Relaxed structures: F-43m ZnTe(110) on R-3m RbHoSe2(0001)

6 cells of ZnTe(110) on 10 of RbHoSe2(0001), with [1-1-2] along [1-100]; the film is strained by −0.9% and −2.9% in the plane and +1.6% along its normal. The learned potential PET-MAD placed the film on the substrate, for up to three pairs of terminations. DFT then relaxed up to 6 Å on each side of the interface, with the rest of the substrate held and the rest of the film rigid, and the same atoms of each slab alone.

The interface (30 Ho, 30 Rb, 60 Se, 54 Te and 54 Zn atoms), relaxed in r2SCAN+rVV10:
228
Lattice="-6.2643 -3.6167 0 10.4405 -18.0834 0 0 0 57.6" pbc="T T F"
Rb 6.247 -18.098 6.712
Rb 4.159 -14.481 6.712
Rb 2.071 -10.864 6.712
Rb -0.017 -7.248 6.712
Rb -2.105 -3.631 6.712
Se 4.164 -19.297 8.834
Se 2.076 -15.68 8.834
Se 6.274 -15.667 8.829
Se -0.012 -12.063 8.834
Se 4.186 -12.051 8.829
Se -2.1 -8.447 8.834
Se 2.098 -8.434 8.829
Se -4.188 -4.83 8.834
Se 0.01 -4.817 8.829
Se -2.079 -1.201 8.829
Ho 4.157 -16.889 10.404
Ho 8.365 -16.873 10.395
Ho 2.069 -13.273 10.404
Ho 6.277 -13.257 10.395
Ho -0.02 -9.656 10.404
Ho 4.189 -9.64 10.395
Ho -2.108 -6.039 10.404
Ho 2.1 -6.023 10.395
Ho -4.196 -2.423 10.404
Ho 0.012 -2.407 10.395
Se 6.264 -18.083 11.978
Se 4.176 -14.467 11.978
Se 8.352 -14.467 11.978
Se 2.088 -10.85 11.978
Se 6.264 -10.85 11.978
Se 0 -7.233 11.978
Se 4.176 -7.233 11.978
Se -2.088 -3.617 11.978
Se 2.088 -3.617 11.978
Se 0 0 11.978
Rb 4.176 -19.289 14.375
Rb 2.088 -15.672 14.375
Rb 6.264 -15.672 14.375
Rb 0 -12.056 14.375
Rb 4.176 -12.056 14.375
Rb -2.088 -8.439 14.375
Rb 2.088 -8.439 14.375
Rb -4.176 -4.822 14.375
Rb 0 -4.822 14.375
Rb -2.088 -1.206 14.375
Se 4.176 -16.878 16.772
Se 8.352 -16.878 16.772
Se 2.088 -13.261 16.772
Se 6.264 -13.261 16.772
Se 0 -9.645 16.772
Se 4.176 -9.644 16.772
Se -2.088 -6.028 16.772
Se 2.088 -6.028 16.772
Se -4.176 -2.411 16.772
Se 0 -2.411 16.772
Ho 6.264 -18.083 18.324
Ho 4.176 -14.467 18.324
Ho 8.352 -14.467 18.324
Ho 2.088 -10.85 18.324
Ho 6.264 -10.85 18.324
Ho 0 -7.233 18.324
Ho 4.176 -7.233 18.324
Ho -2.088 -3.617 18.324
Ho 2.088 -3.617 18.324
Ho 0 0 18.324
Se 4.176 -19.289 19.876
Se 2.088 -15.672 19.876
Se 6.264 -15.672 19.876
Se 0 -12.056 19.876
Se 4.176 -12.056 19.876
Se -2.088 -8.439 19.876
Se 2.088 -8.439 19.876
Se -4.176 -4.822 19.876
Se 0 -4.822 19.876
Se -2.088 -1.206 19.876
Rb 4.176 -16.878 22.274
Rb 8.352 -16.878 22.274
Rb 2.088 -13.261 22.274
Rb 6.264 -13.261 22.274
Rb 0 -9.645 22.274
Rb 4.176 -9.644 22.274
Rb -2.088 -6.028 22.274
Rb 2.088 -6.028 22.274
Rb -4.176 -2.411 22.274
Rb 0 -2.411 22.274
Se 2.092 -18.071 24.641
Se -6.253 -3.619 24.648
Se 6.264 -18.082 24.653
Se -0.002 -14.453 24.657
Se 4.167 -14.457 24.657
Se -2.082 -10.845 24.668
Se 2.08 -10.85 24.671
Se -4.17 -7.238 24.667
Se -0.007 -7.237 24.676
Se -2.091 -3.629 24.666
Ho 4.161 -19.292 26.193
Ho 2.064 -15.672 26.208
Ho 6.282 -15.649 26.195
Ho -0.018 -12.061 26.231
Ho 4.194 -12.039 26.217
Ho -2.104 -8.45 26.237
Ho 2.108 -8.427 26.228
Ho -4.195 -4.843 26.222
Ho 0.017 -4.814 26.23
Ho -2.063 -1.198 26.202
Se 4.152 -16.86 27.722
Se 8.38 -16.856 27.726
Se -4.186 -2.426 27.724
Se 2.083 -13.274 27.758
Se 6.281 -13.251 27.753
Se -0.003 -9.651 27.767
Se 4.194 -9.637 27.772
Se -2.101 -6.031 27.773
Se 2.103 -6.019 27.773
Se 0.004 -2.402 27.772
Rb 6.249 -18.07 29.726
Rb 4.204 -14.444 29.877
Rb 2.109 -10.878 29.873
Rb 0.008 -7.238 29.875
Rb -2.117 -3.603 29.893
Te 2.552 -16.476 32.934
Te 4.961 -11.038 32.927
Te -2.677 -7.403 32.922
Te -0.241 -1.976 32.965
Te 1.137 -9.182 33.061
Te 6.375 -18.286 33.193
Zn 1.138 -14.475 33.702
Zn 3.61 -9.014 33.726
Zn -4.072 -5.415 33.735
Zn 8.85 -18.056 33.79
Zn 4.941 -16.259 33.831
Zn -0.292 -7.188 33.828
Zn 2.061 -17.585 35.275
Zn 4.471 -12.155 35.26
Zn 0.651 -10.403 35.334
Zn -3.144 -8.548 35.253
Zn -0.733 -3.118 35.282
Zn 5.868 -19.483 35.445
Te 5.75 -14.454 35.449
Te 1.907 -12.71 35.412
Te -1.916 -10.872 35.438
Te 3.301 -19.902 35.484
Te 0.543 -5.415 35.46
Te -3.292 -3.68 35.458
Te 5.023 -10.901 37.544
Te -2.613 -7.301 37.547
Te 6.425 -18.112 37.606
Zn 8.987 -17.659 37.641
Te 2.593 -16.32 37.552
Zn 5.151 -15.821 37.617
Zn 1.323 -14.031 37.617
Te 1.206 -9.092 37.564
Zn 3.768 -8.607 37.622
Zn -0.054 -6.796 37.622
Zn -3.882 -5.02 37.639
Te -0.188 -1.859 37.557
Te 3.299 -19.915 39.78
Zn 5.854 -19.441 39.781
Zn 2.026 -17.633 39.781
Te 5.735 -14.49 39.78
Te 1.907 -12.681 39.78
Zn 4.462 -12.207 39.781
Te -1.921 -10.873 39.78
Zn 0.634 -10.399 39.781
Zn -3.194 -8.591 39.781
Te 0.515 -5.448 39.78
Te -3.313 -3.64 39.78
Zn -0.758 -3.166 39.781
Te 6.431 -18.106 41.965
Zn 8.987 -17.633 41.966
Te 2.603 -16.298 41.965
Zn 5.158 -15.824 41.966
Zn 1.33 -14.016 41.966
Te 5.039 -10.873 41.965
Te 1.211 -9.065 41.965
Zn 3.766 -8.591 41.966
Te -2.617 -7.256 41.965
Zn -0.062 -6.782 41.966
Zn -3.89 -4.974 41.966
Te -0.181 -1.831 41.965
Te 3.299 -19.915 44.151
Zn 5.854 -19.441 44.151
Zn 2.026 -17.633 44.151
Te 5.735 -14.49 44.151
Te 1.907 -12.681 44.151
Zn 4.462 -12.207 44.151
Te -1.921 -10.873 44.151
Zn 0.634 -10.399 44.151
Zn -3.194 -8.591 44.151
Te 0.515 -5.448 44.151
Te -3.313 -3.64 44.151
Zn -0.758 -3.166 44.151
Zn 8.976 -17.64 46.302
Zn 5.148 -15.832 46.302
Zn 1.32 -14.023 46.302
Zn 3.756 -8.598 46.302
Zn -0.072 -6.79 46.302
Zn -3.901 -4.982 46.302
Te 6.417 -18.12 46.353
Te 2.589 -16.311 46.353
Te 5.025 -10.886 46.353
Te 1.197 -9.078 46.353
Te -2.631 -7.27 46.353
Te -0.195 -1.845 46.353
Te 3.288 -19.898 48.471
Te 5.724 -14.473 48.471
Te 1.896 -12.664 48.471
Te -1.932 -10.856 48.471
Te 0.504 -5.431 48.471
Te -3.325 -3.623 48.471
Zn 5.85 -19.407 48.608
Zn 2.022 -17.598 48.608
Zn 4.458 -12.173 48.608
Zn 0.629 -10.365 48.608
Zn -3.199 -8.557 48.608
Zn -0.763 -3.132 48.608
Zn 8.781 -18.056 50.16
Zn 4.952 -16.248 50.16
Zn 1.124 -14.439 50.16
Zn 3.56 -9.014 50.16
Zn -0.268 -7.206 50.16
Zn -4.096 -5.398 50.16
Te 6.344 -18.261 50.915
Te 2.516 -16.453 50.915
Te 4.952 -11.028 50.915
Te 1.124 -9.219 50.915
Te -2.704 -7.411 50.915
Te -0.268 -1.986 50.915

The strained slab of F-43m ZnTe(110) alone (54 Te and 54 Zn atoms), relaxed in r2SCAN+rVV10:
108
Lattice="-6.2643 -3.6167 0 10.4405 -18.0834 0 0 0 32" pbc="T T F"
Te 2.533 -16.466 7.049
Te 4.968 -11.039 7.047
Te 1.139 -9.232 7.049
Te -2.686 -7.424 7.049
Te -0.25 -1.997 7.048
Te 6.359 -18.273 7.05
Zn 8.795 -18.066 7.803
Zn 4.968 -16.259 7.805
Zn 1.14 -14.451 7.801
Zn 3.576 -9.026 7.803
Zn -0.251 -7.218 7.802
Zn -4.077 -5.41 7.803
Zn 5.871 -19.418 9.36
Zn 2.043 -17.61 9.36
Zn 4.476 -12.183 9.36
Zn 0.649 -10.375 9.36
Zn -3.177 -8.567 9.361
Zn -0.741 -3.142 9.36
Te 3.307 -19.911 9.493
Te 5.743 -14.484 9.494
Te 1.913 -12.677 9.492
Te -1.914 -10.868 9.493
Te 0.522 -5.444 9.493
Te -3.304 -3.636 9.494
Te 6.434 -18.125 11.612
Te 2.605 -16.317 11.612
Te 5.042 -10.892 11.613
Te 1.213 -9.084 11.612
Te -2.615 -7.275 11.613
Te -0.178 -1.85 11.612
Zn 8.994 -17.645 11.668
Zn 5.165 -15.837 11.668
Zn 1.337 -14.028 11.668
Zn 3.773 -8.603 11.668
Zn -0.055 -6.795 11.668
Zn -3.882 -4.987 11.668
Te 3.313 -19.912 13.818
Zn 5.868 -19.438 13.819
Zn 2.04 -17.629 13.819
Te 5.749 -14.487 13.818
Te 1.921 -12.678 13.818
Zn 4.476 -12.204 13.819
Te -1.907 -10.87 13.818
Zn 0.648 -10.396 13.819
Zn -3.18 -8.588 13.819
Te 0.529 -5.445 13.818
Te -3.299 -3.637 13.818
Zn -0.744 -3.163 13.819
Te 6.445 -18.103 16.004
Zn 9.001 -17.629 16.004
Te 2.617 -16.295 16.004
Zn 5.172 -15.821 16.004
Zn 1.344 -14.013 16.004
Te 5.053 -10.87 16.004
Te 1.225 -9.062 16.004
Zn 3.78 -8.588 16.004
Te -2.603 -7.253 16.004
Zn -0.048 -6.779 16.004
Zn -3.876 -4.971 16.004
Te -0.167 -1.828 16.004
Te 3.313 -19.912 18.189
Zn 5.868 -19.438 18.19
Zn 2.04 -17.629 18.19
Te 5.749 -14.487 18.189
Te 1.921 -12.678 18.189
Zn 4.476 -12.204 18.19
Te -1.907 -10.87 18.189
Zn 0.648 -10.396 18.19
Zn -3.18 -8.588 18.19
Te 0.529 -5.445 18.189
Te -3.299 -3.637 18.189
Zn -0.744 -3.163 18.19
Zn 8.99 -17.637 20.34
Zn 5.162 -15.829 20.34
Zn 1.334 -14.02 20.34
Zn 3.77 -8.595 20.34
Zn -0.058 -6.787 20.34
Zn -3.887 -4.979 20.34
Te 6.431 -18.116 20.392
Te 2.603 -16.308 20.392
Te 5.039 -10.883 20.392
Te 1.211 -9.075 20.392
Te -2.617 -7.266 20.392
Te -0.181 -1.841 20.392
Te 3.302 -19.894 22.509
Te 5.738 -14.47 22.509
Te 1.91 -12.661 22.509
Te -1.919 -10.853 22.509
Te 0.518 -5.428 22.509
Te -3.311 -3.619 22.509
Zn 5.864 -19.404 22.646
Zn 2.035 -17.595 22.646
Zn 4.471 -12.17 22.646
Zn 0.643 -10.362 22.646
Zn -3.185 -8.554 22.646
Zn -0.749 -3.129 22.646
Zn 8.794 -18.053 24.198
Zn 4.966 -16.245 24.198
Zn 1.138 -14.436 24.198
Zn 3.574 -9.011 24.198
Zn -0.254 -7.203 24.198
Zn -4.082 -5.395 24.198
Te 6.358 -18.258 24.953
Te 2.53 -16.45 24.953
Te 4.966 -11.025 24.953
Te 1.138 -9.216 24.953
Te -2.69 -7.408 24.953
Te -0.254 -1.983 24.953
